Relaxed surfaces of Si25P5K (Imm2)

Miller indices refer to the conventional cell with roughly a = 3.7 Å, b = 7.6 Å, c = 44.6 Å. A slab's termination, or an adsorbate's site, needn't be the most stable one. Unless it was free, the lattice is the bulk crystal's, which may come from another functional.

A (001) slab (1 K, 5 P and 25 Si atoms), relaxed in r2SCAN+rVV10 with the first 16 atoms held:
31
Lattice="3.7416 0 0 0 7.6343 0 0 0 35.7446" pbc="T T F"
Si 0 1.979 13.134
Si 0 5.655 13.134
Si 1.871 1.957 14.522
Si 1.871 5.678 14.522
Si 1.871 0 15.838
Si 1.871 3.817 15.925
Si 0 0 17.241
Si 0 3.817 17.298
Si 0 1.898 18.629
Si 0 5.736 18.629
Si 1.871 1.906 20.017
Si 1.871 5.728 20.017
Si 1.871 0 21.369
Si 1.871 3.817 21.385
Si 0 0 22.741
Si 0 3.817 22.784
P 0 1.154 7.743
P 0 6.48 7.743
Si 1.871 1.694 9.043
Si 1.871 5.94 9.043
Si 1.871 3.817 10.171
Si 1.871 0 10.611
Si 0 3.817 11.621
Si 0 0 11.931
Si 0 1.887 24.116
Si 0 5.747 24.116
P 1.871 1.932 25.472
P 1.871 5.702 25.472
Si 1.871 0 26.674
K 0 3.817 27.541
P 0 0 27.947

A (112) slab (4 K, 20 P and 100 Si atoms), relaxed in r2SCAN+rVV10 with the first 44 atoms held:
124
Lattice="8.5019 0 0 -2.6043 22.4496 0 0 0 28.802" pbc="T T F"
Si -0.823 22.404 12.105
Si 0.042 6.824 12.283
Si 0.827 18.166 12.282
P 4.305 8.16 12.491
Si 5.184 19.531 12.541
Si 6.032 3.98 12.715
Si -1.647 15.125 12.703
P 3.645 12.666 12.846
Si 1.781 5.379 12.926
Si 2.604 16.837 12.962
Si 3.504 1.144 13.14
Si 7.744 2.517 13.342
Si 0.232 13.858 13.442
Si 6.032 9.244 13.511
K 1.781 9.99 13.624
Si -1.647 20.795 13.561
Si 2.604 22.097 13.758
Si 3.52 6.569 13.969
Si 4.382 17.905 14.005
P -0.743 7.907 14.165
Si 0.024 19.286 14.161
Si 0.958 3.745 14.378
Si 1.781 15.272 14.424
Si 5.209 5.085 14.581
Si 6.032 16.301 14.58
Si 6.913 0.894 14.791
Si 3.33 13.631 14.943
Si 2.673 2.266 15.005
P -0.083 12.316 15.16
Si 1.781 20.458 15.209
P 5.209 10.25 15.363
Si -2.47 21.901 15.427
Si 6.897 6.321 15.605
Si -0.82 17.663 15.604
P 2.658 7.657 15.813
Si 3.538 19.028 15.863
Si 4.385 3.477 16.037
Si 5.209 14.622 16.025
Si 0.134 4.876 16.248
P 1.998 12.163 16.168
Si 0.958 16.334 16.284
Si 1.857 0.641 16.462
Si 6.097 2.014 16.664
Si 4.385 8.741 16.833
Si 4.487 15.768 7.548
Si -0.564 6.549 8.011
Si 0.163 18.102 8.018
Si 5.705 21.777 8.418
Si 3.53 0.227 8.501
P 3.469 13.808 8.499
Si 1.391 1.004 8.701
Si 6.352 15.105 8.759
Si 5.323 3.835 8.958
Si 1.491 7.043 9.115
Si -1.358 19.867 9.146
Si 7.521 4.537 9.236
P 6.495 8.053 9.178
Si 2.125 18.411 9.19
Si 0.017 15.981 9.27
Si 4.223 17.317 9.395
Si 3.611 5.66 9.522
P 1.288 9.368 9.517
Si 5.051 1.605 9.629
P 5.364 13.306 9.662
Si 0.769 2.995 9.826
K 4.287 10.462 10.098
Si 1.93 14.575 10.092
Si 6.959 0.175 10.235
Si 0.105 21.307 10.24
Si -0.699 9.131 10.596
Si 5.959 18.458 10.582
Si 5.188 6.928 10.732
Si 1.78 19.868 10.926
Si 2.512 4.195 10.984
Si 3.475 15.932 11.092
P 1.676 7.944 11.18
Si 6.899 5.488 11.264
Si -0.898 16.861 11.259
Si 0.035 1.426 11.44
Si 4.311 2.761 11.616
P 1.581 12.901 11.748
Si 4.922 14.218 11.71
Si 3.53 21.056 11.855
P 7.126 10.596 12.053
Si -1.443 13.361 16.681
Si 5.161 20.313 16.923
Si 0.881 21.541 17.109
K 0.189 9.475 17.163
Si 1.984 6.012 17.269
Si 2.719 17.455 17.336
P 6.163 7.373 17.486
Si -1.69 18.726 17.533
Si 7.841 3.2 17.692
Si 0.012 14.825 17.686
Si 3.713 4.529 17.966
Si 4.276 15.798 18.002
Si 5.095 0.436 18.138
Si 1.593 13.259 18.213
Si 1.061 1.745 18.356
P 6.72 11.996 18.444
P 3.392 9.632 18.592
Si 0.012 19.937 18.643
Si 4.184 21.368 18.793
Si 5.495 5.727 19.005
Si 6.05 17.032 19.059
P 1.193 6.809 19.274
Si 1.78 18.424 19.308
P 0.24 11.881 19.449
Si 2.506 3.231 19.519
Si 3.22 7.689 19.563
Si 3.097 14.502 19.635
Si 7.366 4.262 19.721
Si 8.292 0.417 19.85
Si 4.568 2.008 19.799
Si -0.838 15.445 19.763
Si 1.365 16.132 19.818
Si -1.672 20.782 20.127
Si 5.41 18.936 20.29
K 6.303 9.46 20.423
Si -1.436 13.168 20.412
Si 3.348 19.823 20.39
Si 1.032 4.95 20.641
Si 6.659 2.227 20.765
P 4.644 6.674 20.83

A (121) slab (4 K, 20 P and 100 Si atoms), relaxed in r2SCAN+rVV10 with the first 45 atoms held:
124
Lattice="10.6902 0 0 -4.0355 22.2369 0 0 0 26.253" pbc="T T F"
Si -1.277 7.282 11.264
Si 4.109 7.28 11.304
Si 6.761 9.853 11.439
Si 3.958 14.404 11.584
Si -1.125 14.389 11.841
Si 6.761 16.977 11.868
Si 1.416 17.264 11.885
Si -1.29 19.863 12.008
Si 4.123 19.859 12.075
Si 5.452 0.338 12.204
Si 0.107 0.395 12.208
Si 2.781 3.108 12.373
Si 8.123 3.109 12.37
P 2.244 13.082 12.446
Si 5.452 5.827 12.535
Si 0.107 5.871 12.537
P 2.769 8.551 12.689
P 8.135 8.55 12.709
K 0.107 10.526 12.818
P 5.452 11.042 12.849
Si 5.452 15.456 13.114
Si 0.107 15.859 13.139
Si -2.616 18.398 13.242
Si 2.83 18.392 13.341
P -2.031 13.019 13.493
Si 0.107 21.094 13.454
Si 5.452 21.18 13.459
Si 1.477 1.642 13.629
Si 6.807 1.643 13.614
Si 4.142 4.378 13.786
Si 9.487 4.394 13.787
Si 6.794 7.122 13.931
Si 1.49 7.119 13.971
Si 4.142 9.693 14.106
Si 1.338 14.244 14.251
Si 6.946 14.228 14.508
Si 4.142 16.817 14.535
Si -1.203 17.104 14.552
Si 1.504 19.698 14.742
Si 6.781 19.702 14.675
Si 2.833 0.177 14.872
Si 8.178 0.234 14.875
Si 0.162 2.948 15.04
Si 5.504 2.948 15.037
P -0.375 12.922 15.113
Si -0.21 20.937 7.836
Si 5.868 21.932 8.135
Si 4.606 5.242 8.17
P 3.482 13.647 8.185
Si 6.231 1.486 8.349
Si 9.775 5.028 8.368
Si 0.87 16.321 8.409
Si 2.571 17.932 8.423
Si -1.795 19.315 8.532
Si 0.851 1.217 8.739
Si 6.538 7.213 8.808
Si 6.167 15.107 8.793
Si 8.3 8.887 9.041
Si 0.675 6.541 9.052
Si 1.685 14.345 9.237
Si 4.567 16.975 9.164
Si -1.172 17.153 9.223
Si 1.474 19.923 9.228
Si 6.828 20.102 9.34
Si 2.925 0.343 9.361
Si 8.132 0.589 9.475
Si 5.492 3.385 9.53
Si 0.093 3.276 9.616
Si 2.879 5.939 9.747
P -0.187 8.561 9.663
P 4.967 13.477 9.807
Si 8.157 5.897 9.89
K 2.949 10.765 10.025
P 5.356 8.673 10.078
P 8.188 10.806 10.06
Si -2.668 15.647 10.369
Si 2.727 16.145 10.38
Si 0.087 18.647 10.614
Si 5.504 18.576 10.602
Si 2.777 21.268 10.709
Si 4.133 1.816 10.817
Si -2.55 21.384 10.81
Si 9.436 1.86 10.942
P 0.604 13.147 10.857
Si 1.473 4.517 11.071
Si 6.792 4.507 11.122
P 0.065 8.416 15.029
Si 2.775 5.604 15.148
Si 8.209 5.722 15.333
K 7.985 10.402 15.317
P 5.488 8.334 15.426
P 2.836 10.91 15.468
Si -2.653 15.852 15.707
Si 2.837 15.25 15.831
Si 5.442 18.314 15.987
Si 0.1 18.202 16.133
Si -2.471 20.822 16.185
Si 2.91 20.955 16.219
P 6.276 12.919 16.253
Si 4.166 1.488 16.364
Si 9.453 1.516 16.37
Si 1.551 9.353 16.414
Si 4.117 6.838 16.539
Si 6.828 4.169 16.551
Si 1.412 4.338 16.57
Si -0.868 7.07 16.56
Si -1.07 14.488 16.659
Si 0.862 16.07 16.944
Si 6.155 21.592 16.93
Si 6.262 0.77 17.06
Si 3.488 3.55 17.196
Si 4.504 14.114 17.287
Si 7.268 17.496 17.259
Si 4.575 19.937 17.538
Si -1.568 19.112 17.624
Si 6.418 15.405 17.744
Si 7.789 2.371 17.824
Si 5.094 5.109 17.842
P 2.487 7.808 17.825
P -0.031 10.187 17.889
P 7.761 13.545 17.917
P -1.515 8.769 17.98
Si 0.78 6.13 18.067
K 4.749 10.515 18.095

A (011) slab (2 K, 10 P and 50 Si atoms), relaxed in r2SCAN+rVV10 with the first 24 atoms held:
62
Lattice="3.7416 0 0 1.8708 22.5226 0 0 0 30.3584" pbc="T T F"
Si 3.742 19.098 12.465
Si 1.871 17.746 12.697
Si 3.742 5.027 13.02
Si 1.871 3.654 13.232
Si 3.742 13.851 13.367
P 1.871 12.597 13.582
Si 1.871 22.12 13.871
Si 3.742 20.753 14.114
Si 1.871 8.239 14.332
Si 3.742 6.817 14.577
Si 1.871 16.709 14.783
P 3.742 15.383 15.055
Si 1.871 2.588 15.304
Si 3.742 1.234 15.537
Si 1.871 9.719 16.2
Si 3.742 19.729 16.229
P 3.742 11.065 16.543
Si 1.871 18.35 16.466
Si 3.742 5.649 16.642
Si 1.871 4.285 16.9
K 1.871 13.754 17.257
Si 3.742 0.248 17.653
Si 3.742 21.401 17.881
Si 1.871 8.489 18.162
Si 1.87 22.158 7.7
Si 1.87 0.858 8.29
Si 1.871 8.645 8.613
Si 1.871 16.864 8.803
Si 3.741 4.222 9.343
P 3.742 9.919 9.261
Si 3.742 18.117 9.303
Si 1.87 2.927 9.355
K 1.871 12.511 9.848
Si 1.871 21.521 10.008
Si 3.742 20.168 10.341
Si 1.871 7.3 10.539
Si 3.741 5.977 10.849
Si 1.871 16.089 11.039
P 3.742 14.749 11.275
P 3.742 10.218 11.526
Si 1.871 1.993 11.567
Si 3.742 0.607 11.739
Si 1.871 9.002 12.125
Si 3.742 7.17 18.459
Si 1.871 17.407 18.626
P 3.741 11.472 18.772
P 3.742 16.077 18.787
Si 1.871 3.355 19.082
Si 3.742 1.994 19.254
Si 1.87 10.325 19.548
Si 3.742 20.509 20.07
Si 1.871 19.14 20.218
Si 3.742 6.084 20.611
Si 3.742 15.059 20.814
Si 1.871 4.774 20.944
Si 3.741 0.477 20.992
P 1.871 13.836 21.017
Si 3.741 8.29 21.309
Si 1.87 9.564 21.757
Si 3.741 21.998 21.916
Si 1.871 17.744 22.041
P 3.742 16.616 22.636

A (123) slab (5 K, 25 P and 125 Si atoms), relaxed in r2SCAN+rVV10 with the first 67 atoms held:
155
Lattice="10.6902 0 0 -1.4163 22.5557 0 0 0 30.077" pbc="T T F"
Si 4.175 5.757 12.39
Si 9.561 5.75 12.43
Si -1.203 21.306 12.503
Si 4.142 21.362 12.513
Si 2.833 14.13 12.565
Si 8.178 14.527 12.636
P 6.04 11.665 12.653
Si 1.523 8.289 12.868
Si 2.884 1.482 12.995
Si 8.233 1.482 12.998
Si 5.455 17.036 13.039
Si 0.211 17.018 13.137
Si 0.214 4.162 13.48
Si 5.559 4.205 13.488
Si 9.41 12.791 13.55
Si 8.178 19.688 13.568
Si 2.833 19.773 13.584
Si 4.327 12.746 13.803
P 2.896 6.845 13.975
P 8.221 6.849 13.955
Si 1.523 15.313 14.136
Si 0.153 22.436 14.057
Si 5.513 22.433 14.071
P 7.696 11.377 14.25
Si 6.868 15.596 14.187
K 5.559 8.794 14.317
P 0.214 9.303 14.408
Si 4.249 2.591 14.554
Si 9.594 2.575 14.551
Si 4.161 18.162 14.616
Si -1.115 18.15 14.682
Si 1.556 5.282 15.02
Si 6.942 5.275 15.059
Si 6.868 20.831 15.132
Si 1.523 20.887 15.143
Si 0.214 13.655 15.194
P 3.421 11.19 15.282
Si 5.559 14.052 15.266
Si 9.594 7.815 15.497
Si 0.265 1.007 15.624
Si 5.614 1.007 15.627
Si 2.835 16.561 15.669
Si 8.282 16.543 15.766
Si 2.939 3.73 16.117
Si 8.285 3.688 16.11
Si 6.79 12.317 16.179
Si 5.559 19.213 16.198
Si 0.214 19.298 16.213
Si 1.708 12.271 16.433
P 0.277 6.371 16.604
P 5.602 6.374 16.585
Si 2.894 21.958 16.701
Si 8.224 21.961 16.687
Si 9.594 14.838 16.765
Si 4.249 15.121 16.817
K 2.939 8.319 16.946
P 5.077 10.902 16.879
P 8.285 8.829 17.038
Si 1.63 2.116 17.184
Si 6.975 2.1 17.181
Si 1.542 17.687 17.246
Si 6.956 17.675 17.312
Si 9.627 4.808 17.649
Si 4.323 4.8 17.689
Si 8.285 13.18 17.824
Si -1.096 20.412 17.772
Si 4.249 20.356 17.762
Si 0.641 18.648 7.798
P 2.646 7.646 8.423
Si 1.13 0.464 8.549
Si 7.244 1.37 8.671
Si 7.288 15.985 8.715
Si 2.29 19.992 8.831
Si 8.784 21.385 8.932
Si 4.476 3.884 9.142
K 0.924 10.197 9.167
Si 1.27 16.961 9.173
Si 4.353 19.059 9.177
Si -1.113 19.216 9.286
Si 9.004 14.505 9.372
Si 8.833 2.738 9.688
Si 1.38 21.888 9.797
Si 6.74 22.033 9.789
Si 1.742 6.433 10.024
Si 0.443 14.982 9.983
P 8.73 12.364 10.079
Si 5.59 2.075 10.241
Si 5.962 5.315 10.158
Si 0.232 1.864 10.254
Si 5.957 14.962 10.259
Si 8.165 17.601 10.287
Si 3.416 8.091 10.428
Si 3.086 17.536 10.426
Si 2.926 4.599 10.782
Si 8.147 4.678 10.791
Si 1.586 13.074 10.805
Si 5.447 20.33 10.828
Si 0.209 20.166 10.997
P 5.42 7.254 11.187
Si 4.24 0.432 11.334
P 0.105 7.326 11.321
Si 6.946 13.149 11.252
Si 9.575 0.355 11.46
Si 4.182 15.77 11.517
Si 9.523 16.084 11.481
P -0.338 11.947 11.643
Si 1.541 3.046 11.846
K 8.326 9.284 11.798
P 2.882 9.704 11.848
Si 6.788 18.676 11.895
Si 6.85 3.031 11.955
Si 1.586 18.547 12.017
P 0.737 10.702 17.8
Si 2.816 13.649 17.878
Si 7.028 7.244 18.115
Si 8.324 0.523 18.23
Si 0.218 16.09 18.348
Si 2.976 0.484 18.362
Si 5.625 16.174 18.45
P 2.521 5.773 18.597
Si 5.61 3.141 18.662
Si 4.087 11.939 18.745
Si 0.312 3.232 18.876
Si 2.891 18.689 18.895
Si 8.167 18.932 18.945
Si 9.779 11.87 19.062
Si 6.548 14.149 19.096
P 8.329 5.763 19.3
K -0.081 7.878 19.288
P 2.419 10.4 19.344
Si 0.278 21.337 19.438
Si 5.689 21.4 19.387
P 5.522 8.248 19.472
Si -0.489 18.004 19.492
Si 1.477 14.562 19.578
Si 9.581 1.616 19.925
Si 4.339 1.652 19.912
Si 4.448 17.321 20.135
Si 7.014 4.064 20.203
Si 2.081 4.239 20.193
Si 4.559 6.481 20.243
P 8.662 10.344 20.299
Si 3.583 15.22 20.283
Si 8.904 21.994 20.279
Si 1.173 19.352 20.425
Si 6.387 0.763 20.455
Si 5.003 13.261 20.493
P 2.338 6.508 20.688
Si 7.308 20.281 20.708
Si 0.931 11.364 20.751
Si -0.136 13.39 20.817
Si 7.918 2.257 21.477
P 5.332 4.868 21.528
Si 3.646 3.201 21.608
P -0.49 9.891 21.653

A (125) slab (5 K, 25 P and 125 Si atoms), relaxed in r2SCAN+rVV10 with the first 85 atoms held:
155
Lattice="10.6902 0 0 1.2028 23.1802 0 0 0 31.3955" pbc="T T F"
Si 10.904 12.055 12.097
Si 5.559 12.441 12.213
P 0.277 4.658 12.671
P 5.602 4.663 12.652
Si 6.975 0.35 12.759
Si 1.63 0.365 12.764
Si 6.868 19.192 12.849
Si 6.79 10.614 12.924
Si 2.835 14.888 12.897
Si 1.523 19.247 12.866
Si 8.282 14.86 12.992
K 2.939 6.555 13.232
Si 1.708 10.539 13.17
P 8.285 7.051 13.381
Si 9.627 2.986 13.532
P 5.077 9.129 13.458
Si 4.323 2.975 13.57
Si 9.539 21.851 13.648
Si 5.559 17.464 13.724
Si 10.904 17.547 13.749
Si 4.197 21.85 13.651
Si 9.594 13.052 13.792
Si 4.249 13.328 13.875
Si 6.975 5.448 14.294
Si 0.32 1.32 14.447
Si 5.665 1.278 14.434
P 0.802 8.826 14.463
Si 2.894 20.134 14.535
Si 8.224 20.138 14.521
Si 1.542 15.828 14.592
Si 8.285 11.285 14.655
Si 6.956 15.809 14.656
Si 2.939 11.671 14.771
P 2.983 3.893 15.211
P 8.348 3.888 15.23
Si 5.559 22.76 15.318
Si 10.904 22.775 15.323
Si 4.249 18.422 15.408
Si 9.594 18.477 15.424
Si 4.171 9.844 15.482
Si 10.906 14.118 15.456
Si 5.663 14.09 15.551
Si 9.779 9.769 15.729
K 0.32 5.785 15.79
P 5.665 6.281 15.939
P 2.458 8.359 16.017
Si 1.704 2.205 16.129
Si 7.008 2.216 16.091
Si 1.578 21.08 16.209
Si 6.92 21.08 16.206
Si 2.939 16.694 16.283
Si 8.285 16.777 16.308
Si 6.975 12.282 16.35
Si 1.63 12.558 16.433
Si 4.356 4.678 16.852
Si 3.046 0.508 16.993
Si 8.391 0.55 17.005
P 8.873 8.056 17.022
Si 5.605 19.368 17.08
Si 10.965 19.364 17.094
Si 5.665 10.515 17.214
Si 4.337 15.039 17.215
Si 9.613 15.058 17.151
Si 11.011 10.901 17.33
P 0.363 3.123 17.769
P 5.729 3.118 17.788
Si 2.939 21.99 17.877
Si 8.285 22.005 17.881
Si 1.552 9.074 18.041
Si 8.287 13.348 18.015
Si 1.63 17.652 17.966
Si 6.975 17.707 17.983
Si 3.043 13.32 18.11
K 8.391 5.015 18.349
Si 7.16 8.999 18.287
P 3.046 5.511 18.498
Si 4.389 1.446 18.649
P 10.529 7.589 18.576
Si 9.775 1.435 18.688
Si 11.011 15.924 18.842
Si 4.301 20.31 18.765
Si 9.649 20.31 18.768
Si 4.356 11.512 18.909
Si 5.665 16.007 18.866
Si 9.701 11.788 18.992
Si 8.718 17.085 7.889
Si 4.67 14.287 8.509
Si 6.384 12.74 8.979
Si 9.332 15.25 9.056
Si 10.367 18.311 9.054
Si 7.783 21.35 9.144
Si 1.734 17.336 9.294
Si 6.165 19.68 9.318
Si 3.22 22.237 9.333
P 6.117 10.539 9.441
Si 6.953 17.48 9.415
Si 8.514 13.176 9.621
P 8.28 5.253 9.832
Si 3.357 13.082 9.934
Si 9.973 1.565 10.126
Si 9.67 11.204 10.214
Si 5.549 15.752 10.226
Si 9.457 20.082 10.232
Si 4.12 20.227 10.238
Si 11.167 15.664 10.346
Si 3.603 0.297 10.511
K 6.065 7.319 10.705
Si 4.33 11.154 10.71
P 7.757 9.999 10.938
Si 6.892 22.552 11.002
Si 1.565 22.781 10.97
Si 2.832 18.411 11.077
Si 1.575 13.79 11.244
Si 6.912 14.112 11.239
Si 8.282 18.225 11.223
Si 7.315 3.951 11.323
Si 0.759 2.868 11.351
Si 8.391 1.983 11.831
Si 2.944 2.122 11.803
Si 8.953 5.558 11.903
P 3.392 9.506 11.947
Si 4.172 16.644 11.945
Si 10.905 21.014 11.876
Si 9.661 16.499 12.048
Si 5.54 20.903 11.998
P 6.083 7.355 19.343
Si 1.782 3.832 19.357
Si 2.422 10.604 19.517
Si 1.587 22.87 19.467
P 7.894 2.273 19.565
Si 8.897 16.325 19.735
Si 3.063 18.505 19.704
Si 8.28 18.589 19.742
Si 6.951 22.913 19.691
Si 7.33 14.608 19.817
Si 1.006 12.478 19.903
Si 1.989 14.527 19.947
Si 9.008 8.501 19.999
Si 8.003 10.54 20.136
P 3.108 2.255 20.398
Si 10.966 21.262 20.514
Si 6.157 18.984 20.625
Si 5.51 21.222 20.606
P 7.617 6.912 20.738
P 0.252 4.691 20.804
Si 4.687 17.148 20.753
Si 2.309 20.292 20.981
Si 1.751 0.484 21.111
Si 7.488 0.643 21.08
K 4.902 4.893 21.169
Si 9.919 2.861 21.321
P 7.664 2.885 21.68
Si 3.813 21.698 22.169
Si 10.259 22.634 22.366
P 10.705 1.141 22.464
